Relaxed structures: P63/mmc PdTe(10-11) on P63mc CdSe(10-10)

2 cells of PdTe(10-11) on 2 of CdSe(10-10), with [1-210] along [1-210]; the film is strained by +4.3% and +3.8% in the plane and −4.9% along its normal. The learned potential PET-MAD placed the film on the substrate, for up to three pairs of terminations. DFT then relaxed up to 6 Å on each side of the interface, with the rest of the substrate held and the rest of the film rigid, and the same atoms of each slab alone.

The strained slab of P63/mmc PdTe(10-11) alone (16 Pd and 16 Te atoms), relaxed in r2SCAN+rVV10:
32
Lattice="4.3285 0 0 0 14.0974 0 0 0 22.4" pbc="T T F"
Te 1.065 5.553 6.582
Te 3.229 12.602 6.582
Te 3.229 1.893 6.894
Te 1.065 8.942 6.894
Pd 1.067 0.229 6.952
Pd 3.231 7.278 6.952
Pd 3.229 4.657 8.248
Pd 1.065 11.706 8.248
Te 1.065 0.122 9.598
Pd 3.233 2.049 9.575
Te 3.229 7.171 9.598
Pd 1.069 9.097 9.575
Te 1.065 3.962 9.868
Te 3.229 11.011 9.868
Pd 1.063 6.556 11.107
Pd 3.228 13.605 11.107
Te 3.256 2.067 12.32
Te 1.092 9.116 12.32
Pd 1.038 4.181 12.653
Pd 3.202 11.23 12.653
Te 3.217 5.976 12.77
Te 1.053 13.025 12.77
Pd 1.095 1.629 13.896
Pd 3.26 8.678 13.896
Pd 3.211 3.678 14.523
Pd 1.047 10.727 14.523
Pd 3.194 6.37 15.433
Pd 1.029 13.418 15.433
Te 3.209 1.099 15.75
Te 1.045 8.148 15.75
Te 1.04 4.66 15.846
Te 3.204 11.708 15.846

The interface (24 Cd, 16 Pd, 24 Se and 16 Te atoms), relaxed in r2SCAN+rVV10:
80
Lattice="4.3285 0 0 0 14.0974 0 0 0 46.08" pbc="T T F"
Se 2.163 4.154 7.082
Se 2.163 11.203 7.082
Cd 2.167 6.536 7.919
Cd 2.167 13.584 7.919
Cd 0 3.524 8.431
Cd 0 10.572 8.431
Se 0.001 0.805 8.55
Se 0.001 7.853 8.55
Se 4.328 4.354 10.984
Se 4.328 11.402 10.984
Cd 0.001 7.003 11.07
Cd 0.001 14.052 11.07
Se 2.164 0.87 12.262
Cd 2.164 3.523 12.262
Se 2.164 7.919 12.262
Cd 2.164 10.571 12.262
Se 2.164 4.394 14.761
Cd 2.164 7.047 14.761
Se 2.164 11.443 14.761
Cd 2.164 14.096 14.761
Se 0 0.87 16.011
Cd 0 3.523 16.011
Se 0 7.919 16.011
Cd 0 10.571 16.011
Se 0 4.394 18.51
Cd 0 7.047 18.51
Se 0 11.443 18.51
Cd 0 14.096 18.51
Se 2.164 0.87 19.759
Cd 2.164 3.523 19.759
Se 2.164 7.919 19.759
Cd 2.164 10.571 19.759
Se 2.164 4.394 22.258
Cd 2.164 7.047 22.258
Se 2.164 11.443 22.258
Cd 2.164 14.096 22.258
Se 4.325 0.893 23.453
Cd 4.327 3.54 23.524
Se 0.003 7.943 23.451
Cd 0.001 10.589 23.523
Cd 4.141 0.001 25.93
Cd 0.189 7.046 25.927
Se 4.21 4.427 26.031
Se 0.123 11.479 26.028
Se 1.984 0.961 27.058
Se 2.346 8.008 27.051
Cd 2.023 3.652 27.361
Cd 2.311 10.698 27.353
Pd 1.334 6.907 29.07
Pd 2.998 13.957 29.076
Te 3.5 2.38 29.876
Te 0.827 9.431 29.865
Pd 1.389 4.163 30.045
Pd 2.935 11.205 30.041
Te 3.532 5.939 30.246
Te 0.799 12.981 30.246
Pd 1.226 1.839 31.68
Pd 3.14 8.89 31.686
Te 1.12 4.392 32.827
Te 3.232 11.436 32.825
Pd 3.274 6.294 32.939
Pd 1.072 13.341 32.936
Te 3.326 1.087 33.222
Te 1.036 8.134 33.223
Pd 3.258 3.804 34.414
Pd 1.094 10.852 34.414
Te 3.257 6.362 35.702
Te 1.093 13.411 35.702
Pd 3.261 1.265 35.895
Pd 1.097 8.313 35.895
Te 1.094 3.17 35.96
Te 3.258 10.219 35.96
Pd 1.093 5.69 37.316
Pd 3.257 12.738 37.316
Te 3.258 1.395 38.575
Pd 1.095 3.07 38.608
Te 1.093 8.444 38.575
Pd 3.259 10.119 38.608
Te 3.26 4.797 38.985
Te 1.095 11.846 38.985

The strained slab of P63/mmc PdTe(10-11) alone (16 Pd and 16 Te atoms), relaxed in r2SCAN+rVV10:
32
Lattice="4.3285 0 0 0 14.0974 0 0 0 22.4" pbc="T T F"
Te 3.046 2.33 6.629
Te 3.085 5.721 6.602
Te 0.846 9.4 6.601
Te 0.903 12.759 6.588
Pd 0.829 3.991 7.001
Pd 2.952 11.026 7.006
Pd 0.963 6.871 7.729
Pd 3.109 13.866 7.761
Pd 1.309 1.802 8.657
Pd 3.539 8.878 8.69
Pd 3.142 6.047 9.453
Pd 0.962 13.151 9.562
Te 1.07 4.298 9.7
Te 3.232 11.371 9.703
Te 3.459 1.105 10.115
Te 1.361 8.141 10.114
Pd 3.265 3.778 11.3
Pd 1.101 10.827 11.3
Te 3.264 6.336 12.588
Te 1.1 13.385 12.588
Pd 3.268 1.239 12.781
Te 1.101 3.144 12.846
Pd 1.104 8.288 12.781
Te 3.265 10.193 12.846
Pd 1.099 5.664 14.203
Pd 3.263 12.713 14.203
Te 3.264 1.369 15.462
Pd 1.101 3.044 15.494
Te 1.1 8.418 15.462
Pd 3.266 10.093 15.494
Te 3.266 4.771 15.871
Te 1.102 11.82 15.871
